Relaxed point defects in MoSeS (P-3m1)

Each is one defect in a periodic cell, named by the atoms that it adds and removes. Nearby atoms may have rearranged, and its site needn't be the most stable one. Unless it was free, the lattice is the bulk crystal's, which may come from another functional.

Ru in place of one Mo atom (Mo17RuS18Se18, charge -2), loosely relaxed in HSE06:
54
Lattice="9.7245 0 0 4.8622 8.4216 0 0 0 12.8705" pbc="T T T"
S 6.711 7.361 1.439
S 3.207 1.866 1.612
S 6.479 1.921 1.611
S 8.196 4.623 1.586
S 11.38 4.648 1.618
S 4.892 4.696 1.592
S 9.789 7.469 1.567
S 12.984 7.536 1.604
S 9.685 1.737 1.785
Ru 5.132 8.07 2.875
Mo 6.603 5.601 3.037
Mo 6.431 0.072 3.086
Mo 4.841 2.82 3.089
Mo 11.315 2.785 3.13
Mo 9.773 5.604 3.101
Mo 12.987 5.661 3.07
Mo 8.146 8.366 3.063
Mo 8.044 2.847 3.168
Se 3.223 1.853 4.748
Se 4.897 4.734 4.717
Se 6.533 7.458 4.693
Se 13.057 7.646 4.672
Se 6.437 1.903 4.78
Se 8.146 4.718 4.784
Se 11.405 4.696 4.752
Se 9.774 7.478 4.767
Se 9.689 2.05 4.988
Se 1.582 0.91 8.114
Se 4.825 0.906 8.123
Se 8.064 0.909 8.112
Se 3.204 3.715 8.115
Se 6.446 3.719 8.119
Se 9.689 3.716 8.101
Se 4.823 6.525 8.114
Se 8.069 6.525 8.126
Se 11.31 6.525 8.115
Mo 4.831 2.783 9.786
Mo 8.079 2.791 9.783
Mo 11.303 2.786 9.78
Mo 6.446 5.593 9.786
Mo 9.696 5.583 9.792
Mo 12.933 5.594 9.783
Mo 8.069 8.402 9.792
Mo 11.313 8.399 9.789
Mo 14.553 8.398 9.782
S 1.579 0.914 11.284
S 4.828 0.913 11.287
S 8.07 0.915 11.281
S 3.203 3.716 11.278
S 6.449 3.72 11.282
S 9.691 3.713 11.29
S 4.823 6.525 11.284
S 8.071 6.519 11.28
S 11.314 6.522 11.284

Re in place of one Mo atom (Mo17ReS18Se18, charge -1), relaxed in r2SCAN+rVV10:
54
Lattice="9.7245 0 0 4.8622 8.4216 0 0 0 12.8705" pbc="T T T"
S 9.752 1.967 1.496
S 4.885 4.64 1.546
S 3.24 1.874 1.569
S 6.534 1.88 1.574
S 8.145 4.693 1.55
S 11.351 4.698 1.551
S 6.408 7.495 1.629
S 9.748 7.515 1.569
S 13.082 7.5 1.629
Mo 3.24 0.005 3.08
Mo 6.526 0.006 3.08
Re 9.738 0.25 3.08
Mo 4.876 2.795 3.074
Mo 8.176 2.839 3.091
Mo 11.327 2.837 3.088
Mo 3.264 5.53 3.072
Mo 6.503 5.521 3.077
Mo 9.743 5.642 3.085
Se 6.432 7.487 4.722
Se 13.064 7.487 4.723
Se 3.26 1.866 4.773
Se 6.513 1.868 4.776
Se 4.88 4.646 4.773
Se 8.141 4.702 4.794
Se 11.363 4.712 4.788
Se 9.748 7.522 4.767
Se 9.75 1.958 4.852
Se 1.597 0.919 8.122
Se 4.839 0.917 8.126
Se 8.083 0.916 8.12
Se 3.222 3.727 8.126
Se 6.46 3.727 8.125
Se 9.702 3.724 8.122
Se 4.841 6.532 8.125
Se 8.082 6.536 8.125
Se 11.323 6.537 8.122
Mo 4.845 2.788 9.818
Mo 8.088 2.792 9.815
Mo 11.323 2.795 9.815
Mo 6.466 5.603 9.817
Mo 9.707 5.6 9.817
Mo 12.946 5.604 9.817
Mo 8.086 8.407 9.821
Mo 11.323 8.408 9.82
Mo 14.568 8.407 9.816
S 1.597 0.919 11.337
S 4.84 0.92 11.342
S 8.083 0.917 11.338
S 3.22 3.726 11.335
S 6.464 3.725 11.335
S 9.703 3.73 11.333
S 4.841 6.532 11.337
S 8.084 6.534 11.341
S 11.324 6.534 11.339

Re in place of one Mo atom (Mo37ReS38Se38, charge +1), relaxed in r2SCAN+rVV10:
114
Lattice="-11.3452 -8.4216 0 -12.9659 5.6144 0 -6.483 0 -12.8705" pbc="T T T"
S -21.056 -6.516 -11.341
S -17.808 -6.541 -11.331
S -14.56 -6.515 -11.34
S -25.918 -3.707 -11.337
S -22.676 -3.71 -11.337
S -19.429 -3.719 -11.336
S -16.185 -3.718 -11.336
S -12.94 -3.707 -11.336
S -24.286 -0.899 -11.336
S -21.048 -0.91 -11.337
S -17.808 -0.911 -11.336
S -14.567 -0.904 -11.333
S -11.321 -0.899 -11.336
S -8.066 -0.893 -11.331
S -22.664 1.907 -11.336
S -19.429 1.897 -11.341
S -16.194 1.905 -11.337
S -12.953 1.907 -11.336
S -17.827 4.72 -11.331
Mo -22.674 -5.581 -9.816
Mo -19.429 -5.593 -9.818
Mo -16.186 -5.592 -9.818
Mo -12.941 -5.579 -9.815
Mo -27.54 -2.771 -9.818
Mo -24.295 -2.77 -9.815
Mo -21.05 -2.783 -9.815
Mo -17.807 -2.784 -9.815
Mo -14.564 -2.779 -9.814
Mo -11.317 -2.77 -9.815
Mo -22.662 0.035 -9.815
Mo -19.428 0.027 -9.815
Mo -16.191 0.032 -9.815
Mo -12.944 0.036 -9.815
Mo -9.697 0.037 -9.817
Re -6.463 0.03 -9.815
Mo -21.041 2.843 -9.817
Mo -17.816 2.842 -9.817
Mo -14.574 2.843 -9.815
Se -17.808 -6.534 -8.135
Se -14.561 -6.516 -8.12
Se -25.917 -3.709 -8.121
Se -22.676 -3.711 -8.12
Se -19.43 -3.719 -8.12
Se -16.186 -3.718 -8.121
Se -12.942 -3.709 -8.12
Se -9.7 -3.709 -8.12
Se -24.288 -0.901 -8.12
Se -21.049 -0.911 -8.12
Se -17.809 -0.911 -8.12
Se -14.568 -0.905 -8.122
Se -11.323 -0.901 -8.12
Se -8.073 -0.898 -8.134
Se -19.43 1.895 -8.118
Se -16.193 1.903 -8.12
Se -12.953 1.905 -8.12
Se -9.712 1.905 -8.119
Se -17.82 4.716 -8.134
Se -12.964 -7.474 -4.746
Se -21.068 -4.667 -4.745
Se -17.827 -4.668 -4.746
Se -14.585 -4.668 -4.746
Se -11.342 -4.668 -4.746
Se -22.688 -1.86 -4.746
Se -19.447 -1.86 -4.746
Se -16.205 -1.86 -4.747
Se -12.963 -1.861 -4.746
Se -9.721 -1.86 -4.746
Se -6.48 -1.86 -4.744
Se -21.067 0.947 -4.746
Se -17.825 0.947 -4.746
Se -14.584 0.946 -4.747
Se -11.343 0.946 -4.746
Se -8.102 0.947 -4.744
Se -4.861 0.947 -4.744
Se -16.206 3.755 -4.746
Se -12.963 3.754 -4.747
Mo -16.207 -5.604 -3.053
Mo -12.965 -5.604 -3.054
Mo -9.723 -5.604 -3.054
Mo -24.31 -2.797 -3.054
Mo -21.069 -2.797 -3.054
Mo -17.827 -2.797 -3.054
Mo -14.586 -2.797 -3.054
Mo -11.344 -2.798 -3.053
Mo -8.102 -2.797 -3.053
Mo -19.447 0.01 -3.054
Mo -16.206 0.009 -3.054
Mo -12.965 0.009 -3.054
Mo -9.724 0.009 -3.052
Mo -6.483 0.01 -3.052
Mo -3.241 0.01 -3.054
Mo -17.827 2.817 -3.053
Mo -14.586 2.817 -3.055
Mo -11.345 2.816 -3.054
Mo -8.104 2.817 -3.052
S -12.965 -7.476 -1.534
S -17.828 -4.668 -1.533
S -14.586 -4.668 -1.534
S -11.344 -4.67 -1.532
S -8.101 -4.669 -1.533
S -22.689 -1.861 -1.534
S -19.447 -1.861 -1.534
S -16.206 -1.862 -1.534
S -12.965 -1.862 -1.534
S -9.723 -1.862 -1.533
S -6.481 -1.861 -1.532
S -17.826 0.946 -1.534
S -14.585 0.946 -1.534
S -11.344 0.945 -1.533
S -8.103 0.946 -1.531
S -4.861 0.946 -1.533
S -16.205 3.753 -1.533
S -12.965 3.753 -1.534
S -9.725 3.754 -1.532

Re in place of one Mo atom (Mo37ReS38Se38, atomic moments summing to 0.9 μB), loosely relaxed in r2SCAN+rVV10:
114
Lattice="-11.3452 -8.4216 0 -12.9659 5.6144 0 -6.483 0 -12.8705" pbc="T T T"
S -17.79 -6.471 -11.355
S -21.029 -6.505 -11.337
S -14.552 -6.504 -11.337
S -25.913 -3.7 -11.336
S -22.663 -3.7 -11.334
S -19.413 -3.693 -11.331
S -16.165 -3.693 -11.331
S -12.924 -3.699 -11.333
S -24.279 -0.896 -11.335
S -21.04 -0.897 -11.332
S -17.782 -0.896 -11.332
S -14.539 -0.892 -11.333
S -11.29 -0.891 -11.333
S -8.014 -0.893 -11.302
S -22.659 1.904 -11.346
S -19.41 1.89 -11.346
S -16.163 1.907 -11.347
S -12.928 1.915 -11.333
S -17.838 4.723 -11.309
Mo -22.651 -5.569 -9.815
Mo -19.408 -5.564 -9.813
Mo -16.173 -5.564 -9.813
Mo -12.931 -5.572 -9.814
Mo -27.531 -2.758 -9.818
Mo -24.289 -2.766 -9.814
Mo -21.039 -2.765 -9.814
Mo -17.787 -2.761 -9.811
Mo -14.544 -2.761 -9.813
Mo -11.299 -2.766 -9.814
Mo -22.662 0.043 -9.813
Mo -19.41 0.03 -9.818
Mo -16.159 0.049 -9.812
Mo -12.915 0.045 -9.814
Mo -9.667 0.049 -9.817
Re -6.441 0.153 -9.824
Mo -21.033 2.792 -9.821
Mo -17.79 2.796 -9.821
Mo -14.555 2.849 -9.815
Se -8.025 -0.896 -8.153
Se -17.832 4.719 -8.151
Se -17.792 -6.479 -8.105
Se -14.552 -6.508 -8.119
Se -25.916 -3.701 -8.122
Se -22.664 -3.703 -8.122
Se -19.417 -3.695 -8.121
Se -16.165 -3.692 -8.12
Se -12.924 -3.7 -8.121
Se -9.691 -3.706 -8.11
Se -24.279 -0.898 -8.12
Se -21.038 -0.9 -8.121
Se -17.788 -0.896 -8.12
Se -14.54 -0.892 -8.121
Se -11.289 -0.892 -8.123
Se -19.411 1.894 -8.12
Se -16.166 1.911 -8.111
Se -12.929 1.915 -8.123
Se -9.688 1.914 -8.119
Se -11.337 -4.664 -4.751
Se -22.683 -1.856 -4.75
Se -16.2 -1.856 -4.75
Se -12.957 -1.856 -4.751
Se -9.715 -1.855 -4.752
Se -6.474 -1.855 -4.751
Se -14.578 0.951 -4.751
Se -11.336 0.951 -4.751
Se -8.095 0.952 -4.752
Se -4.854 0.951 -4.751
Se -16.2 3.76 -4.752
Se -12.958 3.759 -4.751
Se -12.958 -7.47 -4.749
Se -21.062 -4.663 -4.749
Se -17.821 -4.663 -4.749
Se -14.579 -4.664 -4.75
Se -19.441 -1.855 -4.75
Se -21.061 0.951 -4.75
Se -17.82 0.952 -4.75
Mo -16.201 -5.6 -3.056
Mo -12.959 -5.6 -3.056
Mo -9.718 -5.6 -3.057
Mo -24.304 -2.793 -3.057
Mo -21.064 -2.792 -3.057
Mo -17.822 -2.793 -3.056
Mo -14.58 -2.793 -3.057
Mo -11.338 -2.793 -3.058
Mo -8.097 -2.792 -3.058
Mo -19.442 0.013 -3.056
Mo -16.201 0.014 -3.058
Mo -12.959 0.013 -3.058
Mo -9.716 0.014 -3.057
Mo -6.476 0.015 -3.057
Mo -3.234 0.014 -3.056
Mo -17.82 2.823 -3.057
Mo -14.581 2.821 -3.059
Mo -11.339 2.821 -3.057
Mo -8.098 2.82 -3.056
S -12.959 -7.472 -1.535
S -17.822 -4.664 -1.536
S -14.58 -4.664 -1.536
S -11.338 -4.663 -1.536
S -8.096 -4.664 -1.537
S -22.683 -1.857 -1.535
S -19.442 -1.857 -1.535
S -16.2 -1.857 -1.536
S -12.958 -1.858 -1.537
S -9.717 -1.857 -1.537
S -6.475 -1.857 -1.537
S -14.579 0.95 -1.538
S -11.337 0.949 -1.537
S -8.096 0.949 -1.536
S -4.854 0.95 -1.536
S -17.821 0.951 -1.537
S -16.198 3.758 -1.535
S -12.959 3.757 -1.537
S -9.719 3.758 -1.536

Re in place of one Mo atom (Mo17ReS18Se18, charge -1), loosely relaxed in HSE06:
54
Lattice="9.7245 0 0 4.8622 8.4216 0 0 0 12.8705" pbc="T T T"
S 9.758 1.994 1.519
S 3.24 1.878 1.599
S 6.545 1.883 1.603
S 4.892 4.634 1.573
S 8.154 4.699 1.575
S 11.355 4.705 1.573
S 9.756 7.52 1.596
S 6.405 7.497 1.668
S 13.101 7.497 1.671
Mo 3.246 0.009 3.082
Mo 6.536 0.01 3.083
Re 9.745 0.291 3.082
Mo 4.883 2.789 3.078
Mo 8.18 2.85 3.096
Mo 11.332 2.852 3.094
Mo 3.271 5.514 3.075
Mo 6.507 5.511 3.079
Mo 9.75 5.646 3.088
Se 3.26 1.87 4.744
Se 6.527 1.872 4.747
Se 4.889 4.642 4.75
Se 6.426 7.49 4.685
Se 9.756 7.529 4.741
Se 13.086 7.487 4.686
Se 9.756 1.981 4.833
Se 8.149 4.711 4.771
Se 11.368 4.721 4.768
Se 1.591 0.911 8.148
Se 4.832 0.912 8.149
Se 8.074 0.91 8.146
Se 3.213 3.719 8.149
Se 6.454 3.72 8.149
Se 9.694 3.72 8.147
Se 4.833 6.526 8.147
Se 8.073 6.53 8.149
Se 11.316 6.53 8.147
Mo 4.838 2.787 9.814
Mo 8.081 2.787 9.813
Mo 11.318 2.788 9.813
Mo 6.458 5.596 9.814
Mo 9.7 5.596 9.812
Mo 12.941 5.596 9.813
Mo 8.079 8.403 9.816
Mo 11.319 8.403 9.815
Mo 14.561 8.401 9.813
S 1.591 0.913 11.311
S 4.834 0.914 11.313
S 8.077 0.912 11.311
S 3.213 3.72 11.31
S 6.457 3.72 11.311
S 9.697 3.724 11.307
S 4.834 6.527 11.311
S 8.076 6.529 11.313
S 11.318 6.529 11.311

Re in place of one Mo atom (Mo17ReS18Se18, atomic moments summing to 1 μB), relaxed in HSE06:
54
Lattice="9.7245 0 0 4.8622 8.4216 0 0 0 12.8705" pbc="T T T"
S 9.76 1.964 1.548
S 3.262 1.908 1.571
S 6.528 1.911 1.571
S 4.893 4.687 1.557
S 8.144 4.721 1.562
S 11.368 4.727 1.561
S 6.456 7.529 1.607
S 9.753 7.536 1.573
S 13.048 7.531 1.607
Mo 3.259 0.039 3.064
Mo 6.519 0.042 3.064
Re 9.748 0.169 3.058
Mo 4.892 2.828 3.063
Mo 8.149 2.861 3.072
Mo 11.366 2.866 3.071
Mo 3.276 5.595 3.061
Mo 6.505 5.587 3.061
Mo 9.752 5.66 3.068
Se 3.271 1.904 4.729
Se 6.523 1.905 4.731
Se 4.892 4.693 4.735
Se 8.142 4.728 4.742
Se 11.375 4.735 4.742
Se 6.465 7.525 4.693
Se 9.754 7.54 4.727
Se 13.045 7.528 4.693
Se 9.76 1.955 4.753
Se 1.593 0.914 8.153
Se 4.834 0.914 8.154
Se 8.075 0.914 8.153
Se 3.213 3.721 8.154
Se 6.455 3.721 8.154
Se 9.696 3.722 8.154
Se 4.834 6.528 8.153
Se 8.075 6.53 8.153
Se 11.318 6.53 8.153
Mo 4.838 2.789 9.819
Mo 8.08 2.788 9.818
Mo 11.321 2.789 9.818
Mo 6.459 5.596 9.819
Mo 9.7 5.597 9.818
Mo 12.942 5.596 9.818
Mo 8.08 8.404 9.819
Mo 11.321 8.404 9.819
Mo 14.563 8.403 9.818
S 1.594 0.914 11.316
S 4.835 0.915 11.317
S 8.077 0.914 11.316
S 3.214 3.721 11.316
S 6.457 3.721 11.316
S 9.698 3.722 11.314
S 4.836 6.528 11.316
S 8.076 6.529 11.317
S 11.319 6.529 11.317

Mn in place of one Mo atom (MnMo17S18Se18, charge -1, atomic moments summing to 2.1 μB), relaxed in r2SCAN+rVV10:
54
Lattice="9.7245 0 0 4.8622 8.4216 0 0 0 12.8705" pbc="T T T"
S 4.912 4.682 1.534
S 8.155 4.732 1.541
S 11.389 4.727 1.538
S 9.774 7.508 1.508
S 3.282 1.896 1.554
S 6.554 1.901 1.561
S 9.773 1.896 1.587
S 6.432 7.577 1.644
S 13.088 7.564 1.629
Mo 3.337 0.019 3.069
Mo 6.483 0.017 3.069
Mn 9.738 0.139 3.057
Mo 4.916 2.82 3.065
Mo 1.69 2.871 3.069
Mo 8.152 2.88 3.072
Mo 3.308 5.588 3.065
Mo 6.508 5.597 3.064
Mo 9.77 5.668 3.071
Se 9.773 1.91 4.741
Se 6.438 7.571 4.673
Se 13.082 7.555 4.686
Se 3.289 1.898 4.753
Se 6.549 1.899 4.752
Se 4.912 4.685 4.762
Se 8.152 4.738 4.768
Se 11.396 4.73 4.772
Se 9.769 7.51 4.8
Se 1.576 0.896 8.106
Se 4.818 0.898 8.108
Se 8.059 0.896 8.106
Se 3.197 3.704 8.108
Se 6.439 3.704 8.108
Se 9.68 3.704 8.107
Se 4.818 6.511 8.105
Se 8.057 6.513 8.107
Se 11.303 6.513 8.106
Mo 4.821 2.771 9.799
Mo 8.064 2.77 9.798
Mo 11.304 2.77 9.798
Mo 6.441 5.579 9.798
Mo 9.683 5.58 9.799
Mo 12.925 5.578 9.798
Mo 8.062 8.387 9.798
Mo 11.304 8.386 9.798
Mo 14.546 8.384 9.797
S 1.576 0.896 11.319
S 4.819 0.897 11.318
S 8.061 0.895 11.319
S 3.197 3.703 11.319
S 6.44 3.703 11.317
S 9.681 3.703 11.317
S 4.818 6.51 11.319
S 8.057 6.513 11.32
S 11.303 6.512 11.319

Mn in place of one Mo atom (MnMo17S18Se18, charge -2, atomic moments summing to 3 μB), loosely relaxed in r2SCAN+rVV10:
54
Lattice="9.7245 0 0 4.8622 8.4216 0 0 0 12.8705" pbc="T T T"
S 8.167 4.725 1.543
S 11.384 4.725 1.527
S 9.78 7.515 1.522
S 3.278 1.906 1.558
S 6.538 1.917 1.555
S 9.772 1.862 1.624
S 4.918 4.714 1.554
S 6.48 7.553 1.623
S 13.076 7.56 1.625
Mn 0.056 0.054 3.04
Mo 3.34 0.035 3.075
Mo 6.479 0.049 3.072
Mo 4.909 2.842 3.066
Mo 1.689 2.888 3.078
Mo 8.129 2.884 3.076
Mo 3.275 5.6 3.069
Mo 6.551 5.61 3.072
Mo 9.777 5.656 3.078
Se 9.772 1.883 4.73
Se 6.5 7.541 4.716
Se 13.061 7.55 4.703
Se 3.291 1.91 4.756
Se 6.534 1.915 4.756
Se 4.915 4.712 4.754
Se 8.166 4.729 4.777
Se 11.394 4.731 4.79
Se 9.78 7.518 4.795
Se 1.573 0.897 8.099
Se 4.813 0.897 8.101
Se 8.054 0.896 8.097
Se 3.193 3.704 8.103
Se 6.436 3.704 8.101
Se 9.678 3.704 8.098
Se 4.812 6.512 8.099
Se 8.054 6.513 8.099
Se 11.299 6.511 8.098
Mo 4.818 2.771 9.794
Mo 8.058 2.77 9.792
Mo 11.301 2.77 9.794
Mo 6.438 5.578 9.794
Mo 9.679 5.58 9.796
Mo 12.918 5.578 9.794
Mo 8.055 8.384 9.794
Mo 11.3 8.384 9.794
Mo 14.541 8.386 9.793
S 1.572 0.896 11.316
S 4.814 0.896 11.314
S 8.055 0.895 11.315
S 3.194 3.703 11.316
S 6.437 3.704 11.315
S 9.676 3.702 11.314
S 4.814 6.51 11.315
S 8.052 6.513 11.318
S 11.299 6.514 11.318

Mn in place of one Mo atom (MnMo17S18Se18, atomic moments summing to 1.2 μB), loosely relaxed in r2SCAN+rVV10:
54
Lattice="9.7245 0 0 4.8622 8.4216 0 0 0 12.8705" pbc="T T T"
S 4.883 4.658 1.531
S 8.131 4.717 1.528
S 11.361 4.717 1.528
S 9.747 7.503 1.546
S 3.244 1.878 1.553
S 6.523 1.884 1.554
S 9.747 1.894 1.58
S 6.423 7.522 1.619
S 13.087 7.537 1.629
Mo 3.268 0.001 3.061
Mo 6.494 0.009 3.061
Mn 9.766 0.117 3.054
Mo 4.881 2.8 3.064
Mo 8.123 2.878 3.065
Mo 11.364 2.87 3.066
Mo 3.279 5.562 3.066
Mo 6.481 5.551 3.066
Mo 9.745 5.639 3.071
Se 3.249 1.874 4.749
Se 6.522 1.879 4.749
Se 9.747 1.91 4.724
Se 6.437 7.514 4.697
Se 13.08 7.531 4.684
Se 4.881 4.658 4.767
Se 8.127 4.718 4.781
Se 11.369 4.72 4.782
Se 9.747 7.505 4.766
Se 1.597 0.914 8.142
Se 4.839 0.916 8.143
Se 8.081 0.914 8.142
Se 3.218 3.722 8.145
Se 6.46 3.722 8.145
Se 9.701 3.721 8.144
Se 4.839 6.528 8.143
Se 8.08 6.531 8.145
Se 11.323 6.531 8.143
Mo 4.843 2.789 9.835
Mo 8.085 2.788 9.834
Mo 11.326 2.788 9.833
Mo 6.464 5.597 9.835
Mo 9.706 5.598 9.835
Mo 12.947 5.597 9.835
Mo 8.084 8.405 9.834
Mo 11.326 8.405 9.833
Mo 14.567 8.403 9.833
S 1.598 0.914 11.351
S 4.84 0.914 11.353
S 8.082 0.913 11.352
S 3.218 3.72 11.352
S 6.462 3.72 11.351
S 9.703 3.72 11.351
S 4.84 6.528 11.353
S 8.081 6.532 11.354
S 11.325 6.532 11.356

Mn in place of one Mo atom (MnMo37S38Se38, charge +1), loosely relaxed in r2SCAN+rVV10:
114
Lattice="-11.3452 -8.4216 0 -12.9659 5.6144 0 -6.483 0 -12.8705" pbc="T T T"
S -21.05 -6.526 -11.379
S -14.561 -6.526 -11.376
S -25.92 -3.716 -11.366
S -22.676 -3.719 -11.366
S -19.423 -3.73 -11.367
S -16.185 -3.73 -11.366
S -12.938 -3.716 -11.365
S -24.284 -0.906 -11.365
S -21.045 -0.921 -11.367
S -17.806 -0.919 -11.366
S -14.564 -0.913 -11.36
S -11.314 -0.909 -11.367
S -22.66 1.901 -11.368
S -19.427 1.891 -11.38
S -16.193 1.901 -11.367
S -12.95 1.899 -11.366
S -17.806 -6.62 -11.309
S -7.997 -0.864 -11.31
S -17.886 4.747 -11.311
Mo -19.425 -5.603 -9.855
Mo -16.187 -5.603 -9.855
Mo -27.542 -2.781 -9.855
Mo -9.691 0.028 -9.856
Mo -21.037 2.837 -9.856
Mo -17.816 2.835 -9.856
Mo -22.668 -5.592 -9.845
Mo -12.942 -5.589 -9.845
Mo -24.295 -2.777 -9.843
Mo -21.049 -2.794 -9.844
Mo -17.804 -2.794 -9.844
Mo -14.562 -2.789 -9.842
Mo -11.312 -2.778 -9.844
Mo -22.656 0.026 -9.844
Mo -19.425 0.023 -9.846
Mo -16.191 0.025 -9.843
Mo -12.939 0.03 -9.843
Mn -6.46 0.02 -9.832
Mo -14.574 2.835 -9.844
Se -17.806 -6.605 -8.213
Se -14.565 -6.528 -8.152
Se -14.565 -0.914 -8.15
Se -8.014 -0.875 -8.214
Se -19.429 1.895 -8.152
Se -9.703 1.892 -8.152
Se -17.872 4.738 -8.211
Se -25.924 -3.717 -8.148
Se -22.675 -3.721 -8.148
Se -19.423 -3.734 -8.149
Se -16.189 -3.734 -8.148
Se -12.939 -3.718 -8.148
Se -9.693 -3.711 -8.149
Se -24.286 -0.908 -8.149
Se -21.046 -0.92 -8.149
Se -17.807 -0.919 -8.148
Se -11.311 -0.911 -8.149
Se -16.195 1.903 -8.148
Se -12.949 1.897 -8.148
Se -12.959 -7.477 -4.768
Se -21.063 -4.671 -4.765
Se -17.823 -4.673 -4.768
Se -14.579 -4.671 -4.768
Se -11.337 -4.671 -4.766
Se -22.683 -1.863 -4.766
Se -19.442 -1.864 -4.768
Se -16.2 -1.865 -4.77
Se -12.957 -1.865 -4.767
Se -9.715 -1.864 -4.767
Se -6.475 -1.863 -4.766
Se -21.062 0.944 -4.766
Se -17.821 0.945 -4.768
Se -14.579 0.943 -4.769
Se -11.338 0.943 -4.767
Se -8.098 0.945 -4.766
Se -4.856 0.945 -4.767
Se -16.202 3.752 -4.769
Se -12.959 3.751 -4.768
Mo -16.202 -5.608 -3.073
Mo -12.96 -5.608 -3.074
Mo -9.718 -5.608 -3.073
Mo -24.306 -2.801 -3.074
Mo -21.064 -2.8 -3.073
Mo -17.822 -2.801 -3.076
Mo -14.581 -2.801 -3.075
Mo -11.338 -2.801 -3.072
Mo -8.096 -2.8 -3.072
Mo -19.442 0.006 -3.074
Mo -16.202 0.006 -3.076
Mo -12.96 0.006 -3.074
Mo -9.719 0.006 -3.072
Mo -6.478 0.007 -3.073
Mo -3.237 0.007 -3.075
Mo -17.822 2.815 -3.072
Mo -14.582 2.814 -3.076
Mo -11.341 2.814 -3.074
Mo -8.1 2.814 -3.071
S -12.961 -7.479 -1.555
S -17.823 -4.671 -1.554
S -14.581 -4.671 -1.555
S -11.339 -4.675 -1.55
S -8.096 -4.672 -1.554
S -22.684 -1.865 -1.554
S -19.441 -1.865 -1.554
S -16.201 -1.865 -1.556
S -12.96 -1.867 -1.555
S -9.717 -1.866 -1.553
S -6.475 -1.864 -1.553
S -17.82 0.943 -1.555
S -14.582 0.942 -1.556
S -11.34 0.942 -1.554
S -8.099 0.942 -1.552
S -4.856 0.942 -1.554
S -12.962 3.748 -1.555
S -16.199 3.751 -1.552
S -9.722 3.751 -1.55

Mn in place of one Mo atom (MnMo17S18Se18, charge +1), relaxed in HSE06:
54
Lattice="9.7245 0 0 4.8622 8.4216 0 0 0 12.8705" pbc="T T T"
S 9.741 1.806 1.624
S 3.263 1.891 1.55
S 6.509 1.891 1.551
S 4.887 4.704 1.55
S 8.126 4.7 1.556
S 11.37 4.698 1.571
S 6.425 7.546 1.626
S 9.746 7.511 1.575
S 13.079 7.558 1.628
Mo 1.637 2.814 3.05
Mo 3.27 5.639 3.05
Mn 0.023 0.021 3.085
Mo 3.249 0.02 3.051
Mo 6.514 0.021 3.051
Mo 4.882 2.824 3.058
Mo 8.124 2.824 3.052
Mo 6.502 5.632 3.052
Mo 9.744 5.632 3.064
Se 9.743 1.826 4.673
Se 3.261 1.89 4.724
Se 6.511 1.891 4.726
Se 4.887 4.702 4.726
Se 8.129 4.7 4.732
Se 11.372 4.698 4.721
Se 6.442 7.536 4.674
Se 9.749 7.509 4.721
Se 13.061 7.546 4.672
Se 1.598 0.915 8.175
Se 4.839 0.916 8.177
Se 8.081 0.915 8.176
Se 3.219 3.722 8.177
Se 6.46 3.722 8.178
Se 9.702 3.722 8.177
Se 4.84 6.529 8.177
Se 8.081 6.53 8.177
Se 11.323 6.53 8.176
Mo 4.844 2.79 9.843
Mo 8.085 2.79 9.841
Mo 11.327 2.79 9.84
Mo 6.465 5.598 9.842
Mo 9.706 5.597 9.843
Mo 12.947 5.598 9.842
Mo 8.085 8.405 9.841
Mo 11.327 8.405 9.841
Mo 14.568 8.405 9.841
S 1.6 0.916 11.336
S 4.841 0.914 11.337
S 8.082 0.916 11.336
S 3.219 3.723 11.337
S 6.462 3.722 11.337
S 9.704 3.721 11.339
S 4.84 6.529 11.336
S 8.081 6.531 11.34
S 11.325 6.53 11.34

Mn in place of one Mo atom (MnMo17S18Se18, atomic moments summing to 1.4 μB), loosely relaxed in HSE06:
54
Lattice="9.7245 0 0 4.8622 8.4216 0 0 0 12.8705" pbc="T T T"
S 3.249 1.88 1.582
S 6.53 1.887 1.583
S 9.753 1.918 1.599
S 4.892 4.656 1.558
S 8.135 4.726 1.558
S 11.371 4.727 1.56
S 6.437 7.525 1.64
S 9.756 7.501 1.567
S 13.081 7.538 1.645
Mo 6.493 0.01 3.065
Mn 9.767 0.128 3.058
Mo 4.886 2.801 3.069
Mo 8.13 2.891 3.069
Mo 11.372 2.881 3.069
Mo 3.296 5.569 3.071
Mo 6.482 5.561 3.071
Mo 9.75 5.647 3.077
Mo 8.149 8.42 3.065
Se 3.255 1.877 4.726
Se 6.531 1.883 4.726
Se 9.753 1.929 4.715
Se 4.891 4.656 4.748
Se 6.448 7.517 4.682
Se 13.077 7.532 4.675
Se 8.133 4.727 4.761
Se 11.379 4.729 4.76
Se 9.756 7.506 4.752
Se 1.59 0.908 8.162
Se 4.832 0.91 8.164
Se 8.073 0.908 8.163
Se 3.211 3.716 8.165
Se 6.453 3.716 8.165
Se 9.694 3.716 8.164
Se 4.832 6.522 8.164
Se 8.073 6.524 8.165
Se 11.316 6.524 8.164
Mo 4.837 2.784 9.83
Mo 8.078 2.782 9.829
Mo 11.319 2.783 9.828
Mo 6.458 5.592 9.83
Mo 9.699 5.592 9.83
Mo 12.94 5.592 9.83
Mo 8.077 8.399 9.829
Mo 11.32 8.399 9.828
Mo 14.561 8.398 9.828
S 1.591 0.908 11.324
S 4.834 0.909 11.325
S 8.076 0.908 11.324
S 3.212 3.715 11.324
S 6.455 3.716 11.324
S 9.696 3.715 11.323
S 4.833 6.523 11.325
S 8.075 6.526 11.327
S 11.318 6.526 11.327
